Relaxed crystal structures

W3O8 (Cmmm), relaxed in r2SCAN:
{"group": "Cmmm", "cell": {"a": 20.432, "b": 3.804, "c": 3.788}, "sites": [["W", "2a", 0, 0, 0], ["W", "4g", 0.1843, 0, 0], ["O", "2b", 0.5, 0, 0], ["O", "2d", 0, 0, 0.5], ["O", "4g", 0.0977, 0, 0], ["O", "4h", 0.1893, 0, 0.5], ["O", "4g", 0.2933, 0, 0]]}

W5O14 (Cmmm), relaxed in r2SCAN:
{"group": "Cmmm", "cell": {"a": 36.194, "b": 3.776, "c": 3.783}, "sites": [["W", "2a", 0, 0, 0], ["W", "4g", 0.1038, 0, 0], ["W", "4g", 0.2115, 0, 0], ["O", "2b", 0.5, 0, 0], ["O", "2d", 0, 0, 0.5], ["O", "4g", 0.0541, 0, 0], ["O", "4g", 0.1635, 0, 0], ["O", "4g", 0.2743, 0, 0], ["O", "4g", 0.3914, 0, 0], ["O", "4h", 0.1078, 0, 0.5], ["O", "4h", 0.216, 0, 0.5]]}

W5O12F2 (Cmmm), relaxed in r2SCAN:
{"group": "Cmmm", "cell": {"a": 36.07, "b": 3.78, "c": 3.88}, "sites": [["W", "2a", 0, 0, 0], ["W", "4g", 0.1039, 0, 0], ["W", "4g", 0.2117, 0, 0], ["O", "2b", 0.5, 0, 0], ["O", "2d", 0, 0, 0.5], ["O", "4g", 0.054, 0, 0], ["O", "4g", 0.1633, 0, 0], ["O", "4g", 0.273, 0, 0], ["O", "4g", 0.3911, 0, 0], ["O", "4h", 0.1071, 0, 0.5], ["F", "4h", 0.2158, 0, 0.5]]}

W5O12F2 (Cmmm), relaxed in r2SCAN:
{"group": "Cmmm", "cell": {"a": 36.834, "b": 3.804, "c": 3.777}, "sites": [["W", "2a", 0, 0, 0], ["W", "4g", 0.1018, 0, 0], ["W", "4g", 0.2147, 0, 0], ["O", "2b", 0.5, 0, 0], ["O", "2d", 0, 0, 0.5], ["O", "4g", 0.0534, 0, 0], ["F", "4g", 0.1605, 0, 0], ["O", "4g", 0.2706, 0, 0], ["O", "4g", 0.3935, 0, 0], ["O", "4h", 0.1069, 0, 0.5], ["O", "4h", 0.2127, 0, 0.5]]}

KW2N4 (Pmm2), relaxed in r2SCAN:
{"group": "Pmm2", "cell": {"a": 5.93, "b": 6.803, "c": 5.167}, "sites": [["K", "1b", 0, 0.5, 0.04], ["K", "1d", 0.5, 0.5, 0.615], ["W", "1a", 0, 0, -0.0781], ["W", "1c", 0.5, 0, -0.0333], ["W", "2e", 0.2721, 0, 0.4812], ["N", "2g", 0, 0.1152, 0.2849], ["N", "2h", 0.5, 0.1788, 0.2843], ["N", "4i", 0.2482, 0.1814, 0.7885]]}

BaW2N4 (Pmm2), no spin, relaxed in r2SCAN:
{"group": "Pmm2", "cell": {"a": 5.997, "b": 6.58, "c": 5.167}, "sites": [["Ba", "1b", 0, 0.5, 0.04], ["Ba", "1d", 0.5, 0.5, 0.6026], ["W", "1a", 0, 0, -0.0971], ["W", "1c", 0.5, 0, -0.048], ["W", "2e", 0.2717, 0, 0.453], ["N", "2g", 0, 0.1199, 0.2671], ["N", "2h", 0.5, 0.1891, 0.2761], ["N", "4i", 0.2468, 0.1898, 0.7742]]}

W6O15N (Pm), relaxed in r2SCAN:
{"group": "Pm", "cell": {"a": 10.407, "b": 3.79, "c": 7.575, "beta": 100.46}, "sites": [["W", "1a", 0, 0, 0], ["W", "1a", -0.0049, 0, 0.4986], ["W", "1a", 0.3672, 0, 0.0909], ["W", "1a", 0.3625, 0, 0.5904], ["W", "1a", 0.6288, 0, 0.9118], ["W", "1a", 0.6266, 0, 0.4001], ["O", "1a", -0.0035, 0, 0.249], ["O", "1a", -0.0053, 0, 0.7486], ["O", "1b", -0.0029, 0.5, -0.001], ["O", "1b", -0.0062, 0.5, 0.4985], ["O", "1a", 0.1892, 0, 0.0465], ["O", "1a", 0.1869, 0, 0.5468], ["O", "1a", 0.8014, 0, 0.953], ["O", "1a", 0.8001, 0, 0.4472], ["O", "1b", 0.3704, 0.5, 0.092], ["O", "1b", 0.3675, 0.5, 0.5913], ["O", "1b", 0.6164, 0.5, 0.8964], ["O", "1b", 0.6162, 0.5, 0.4097], ["N", "1a", 0.5794, 0, 0.1437], ["O", "1a", 0.5687, 0, 0.642], ["O", "1a", 0.4028, 0, 0.8491], ["O", "1a", 0.4038, 0, 0.3513]]}

W3O7N (Amm2), relaxed in r2SCAN:
{"group": "Amm2", "cell": {"a": 3.788, "b": 3.79, "c": 20.548}, "sites": [["W", "2a", 0, 0, 0.002], ["W", "2a", 0, 0, 0.1858], ["W", "2a", 0, 0, 0.8143], ["O", "2a", 0, 0, 0.497], ["O", "2b", 0.5, 0, -0.0049], ["O", "2a", 0, 0, 0.0907], ["O", "2a", 0, 0, 0.8993], ["O", "2b", 0.5, 0, 0.1827], ["O", "2b", 0.5, 0, 0.8059], ["N", "2a", 0, 0, 0.2831], ["O", "2a", 0, 0, 0.6926]]}

W12O32N (Amm2), relaxed in r2SCAN:
{"group": "Amm2", "cell": {"a": 11.367, "b": 3.778, "c": 28.417}, "sites": [["W", "4c", 0.1628, 0, 0.0661], ["W", "4c", 0.1668, 0, 0.9351], ["W", "4c", 0.1668, 0, 0.2026], ["W", "4c", 0.1666, 0, 0.8003], ["W", "2b", 0.5, 0, 0.0652], ["W", "2b", 0.5, 0, 0.9342], ["W", "2b", 0.5, 0, 0.2024], ["W", "2b", 0.5, 0, 0.7999], ["O", "4c", 0.1693, 0, 0.0009], ["O", "4c", 0.1673, 0, 0.1417], ["O", "4c", 0.1655, 0, 0.8621], ["O", "4c", 0.1666, 0, 0.2826], ["O", "4c", 0.1668, 0, 0.7211], ["O", "4c", 0.1754, 0, 0.5711], ["O", "4c", 0.1669, 0, 0.4318], ["O", "2b", 0.5, 0, 0.0003], ["O", "2b", 0.5, 0, 0.1416], ["O", "2b", 0.5, 0, 0.8617], ["O", "2b", 0.5, 0, 0.2825], ["O", "2b", 0.5, 0, 0.721], ["O", "2b", 0.5, 0, 0.5692], ["O", "2b", 0.5, 0, 0.4313], ["N", "2a", 0, 0, 0.0691], ["O", "2a", 0, 0, 0.9336], ["O", "2a", 0, 0, 0.2083], ["O", "2a", 0, 0, 0.7959], ["O", "4c", 0.3375, 0, 0.0715], ["O", "4c", 0.3337, 0, 0.9321], ["O", "4c", 0.3335, 0, 0.2087], ["O", "4c", 0.3332, 0, 0.7963]]}

W14O37N (Pmmm), no spin, relaxed in r2SCAN:
{"group": "Pmmm", "cell": {"a": 24.456, "b": 3.784, "c": 7.583}, "sites": [["W", "2q", 0, 0, 0.2457], ["W", "4w", 0.1546, 0, 0.2502], ["W", "4x", 0.2669, 0.5, 0.25], ["W", "4x", 0.4239, 0.5, 0.25], ["N", "1a", 0, 0, 0], ["O", "1c", 0, 0, 0.5], ["O", "2r", 0, 0.5, 0.2573], ["O", "4w", 0.0826, 0, 0.2511], ["O", "4w", 0.2458, 0, 0.2497], ["O", "2i", 0.1587, 0, 0], ["O", "2j", 0.1593, 0, 0.5], ["O", "4x", 0.175, 0.5, 0.25], ["O", "4x", 0.3385, 0.5, 0.2501], ["O", "4w", 0.4202, 0, 0.25], ["O", "2t", 0.5, 0.5, 0.2499], ["O", "2k", 0.4207, 0.5, 0], ["O", "2l", 0.4208, 0.5, 0.5], ["O", "2k", 0.2617, 0.5, 0], ["O", "2l", 0.2616, 0.5, 0.5]]}

W9O22N2 (Cmmm), relaxed in PBEsol:
{"group": "Cmmm", "cell": {"a": 20.379, "b": 11.388, "c": 3.792}, "sites": [["W", "2a", 0, 0, 0], ["W", "4i", 0, 0.3334, 0], ["W", "4g", 0.1866, 0, 0], ["W", "8p", 0.1843, 0.338, 0], ["O", "2b", 0.5, 0, 0], ["O", "4i", 0, 0.1663, 0], ["O", "2d", 0, 0, 0.5], ["O", "4j", 0, 0.3329, 0.5], ["O", "4g", 0.0977, 0, 0], ["O", "8p", 0.0964, 0.3342, 0], ["O", "4h", 0.1886, 0, 0.5], ["O", "8q", 0.188, 0.3301, 0.5], ["N", "4g", 0.2948, 0, 0], ["O", "8p", 0.2909, 0.3349, 0]]}

W15O37N3 (C2/m), relaxed in r2SCAN:
{"group": "C2/m", "cell": {"a": 8.485, "b": 20.501, "c": 8.473, "beta": 90.09}, "sites": [["W", "4i", 0.1935, 0, 0.9031], ["W", "4i", 0.4031, 0, 0.2983], ["W", "2c", 0, 0, 0.5], ["W", "8j", 0.2023, 0.184, 0.9024], ["W", "8j", 0.4026, 0.1837, 0.3072], ["W", "4h", 0, 0.185, 0.5], ["N", "2a", 0, 0, 0], ["O", "4i", 0.1973, 0, 0.3966], ["O", "4i", 0.4042, 0, 0.7978], ["O", "4i", 0.3032, 0, 0.0991], ["O", "4i", 0.1058, 0, 0.6974], ["O", "2d", 0, 0.5, 0.5], ["O", "8j", 0.202, 0.0976, 0.9018], ["O", "8j", 0.4009, 0.097, 0.3032], ["O", "4h", 0, 0.0974, 0.5], ["O", "4g", 0, 0.1879, 0], ["O", "8j", 0.1976, 0.1884, 0.3978], ["O", "8j", 0.4015, 0.1883, 0.804], ["O", "8j", 0.2015, 0.2905, 0.8997], ["O", "8j", 0.3967, 0.2935, 0.2984], ["N", "4h", 0, 0.2928, 0.5]]}

W6O15N (Pm), relaxed in PBEsol:
{"group": "Pm", "cell": {"a": 10.368, "b": 3.791, "c": 7.592, "beta": 100.52}, "sites": [["W", "1a", 0, 0, 0], ["W", "1a", -0.0046, 0, 0.4987], ["W", "1a", 0.369, 0, 0.0914], ["W", "1a", 0.3639, 0, 0.5908], ["W", "1a", 0.6276, 0, 0.9114], ["W", "1a", 0.6254, 0, 0.4001], ["O", "1a", -0.0034, 0, 0.249], ["O", "1a", -0.0047, 0, 0.7488], ["O", "1b", -0.0028, 0.5, -0.0009], ["O", "1b", -0.0061, 0.5, 0.4985], ["O", "1a", 0.1898, 0, 0.047], ["O", "1a", 0.187, 0, 0.5467], ["O", "1a", 0.8014, 0, 0.9525], ["O", "1a", 0.7998, 0, 0.4476], ["O", "1b", 0.3719, 0.5, 0.0925], ["O", "1b", 0.3687, 0.5, 0.5917], ["O", "1b", 0.6161, 0.5, 0.8973], ["O", "1b", 0.6156, 0.5, 0.4088], ["N", "1a", 0.5796, 0, 0.1438], ["O", "1a", 0.5694, 0, 0.6423], ["O", "1a", 0.4015, 0, 0.8489], ["O", "1a", 0.4025, 0, 0.3512]]}

W6O15N (Pmma), relaxed in r2SCAN:
{"group": "Pmma", "cell": {"a": 16.524, "b": 3.788, "c": 8.882}, "sites": [["W", "2e", 0.25, 0, 0.3104], ["W", "2e", 0.25, 0, 0.9413], ["W", "4i", 0.0571, 0, 0.1841], ["W", "4i", 0.135, 0, 0.5933], ["O", "2f", 0.25, 0.5, 0.3069], ["O", "2f", 0.25, 0.5, 0.9505], ["O", "4j", 0.0622, 0.5, 0.1785], ["O", "4j", 0.1294, 0.5, 0.5908], ["O", "4i", 0.1758, 0, 0.1236], ["O", "4i", 0.1291, 0, 0.3746], ["N", "2e", 0.25, 0, 0.5423], ["O", "4i", 0.1686, 0, 0.8026], ["O", "2a", 0, 0, 0], ["O", "4i", 0.0256, 0, 0.6807]]}

W6O15N (Cm), relaxed in r2SCAN:
{"group": "Cm", "cell": {"a": 7.588, "b": 7.581, "c": 10.395, "beta": 100.51}, "sites": [["W", "2a", 0, 0, 0], ["W", "2a", 0.4992, 0, 0.9977], ["W", "2a", 0.0916, 0, 0.368], ["W", "2a", 0.5913, 0, 0.3651], ["W", "2a", 0.9143, 0, 0.6287], ["W", "2a", 0.3992, 0, 0.6277], ["O", "2a", 0.2494, 0, 0.9981], ["O", "2a", 0.749, 0, 0.9962], ["O", "4b", 0.9991, 0.25, 0.9966], ["O", "2a", 0.0469, 0, 0.1902], ["O", "2a", 0.5477, 0, 0.1891], ["O", "2a", 0.9534, 0, 0.8015], ["O", "2a", 0.4471, 0, 0.8009], ["O", "4b", 0.0926, 0.2504, 0.3712], ["O", "4b", 0.9041, 0.25, 0.6172], ["N", "2a", 0.1443, 0, 0.5786], ["O", "2a", 0.6432, 0, 0.5727], ["O", "2a", 0.8498, 0, 0.4031], ["O", "2a", 0.3515, 0, 0.4035]]}

W6O15N (P2/m), relaxed in r2SCAN:
{"group": "P2/m", "cell": {"a": 10.399, "b": 7.583, "c": 7.582, "beta": 100.52}, "sites": [["W", "1a", 0, 0, 0], ["W", "1c", 0, 0, 0.5], ["W", "1b", 0, 0.5, 0], ["W", "1f", 0, 0.5, 0.5], ["W", "2m", 0.3708, 0, 0.0858], ["W", "2m", 0.3695, 0, 0.5986], ["W", "2n", 0.3675, 0.5, 0.0926], ["W", "2n", 0.3673, 0.5, 0.5912], ["O", "2m", -0.0016, 0, 0.2496], ["O", "2n", -0.0003, 0.5, 0.2499], ["O", "2i", 0, 0.2502, 0], ["O", "2k", 0, 0.2502, 0.5], ["O", "2m", 0.1939, 0, 0.051], ["O", "2m", 0.1934, 0, 0.5462], ["O", "2n", 0.1944, 0.5, 0.049], ["O", "2n", 0.1941, 0.5, 0.5481], ["O", "4o", 0.3769, 0.2529, 0.0964], ["O", "4o", 0.3759, 0.2528, 0.5921], ["N", "2m", 0.5892, 0, 0.1475], ["O", "2m", 0.5792, 0, 0.6438], ["O", "2n", 0.5865, 0.5, 0.1464], ["O", "2n", 0.584, 0.5, 0.6461]]}
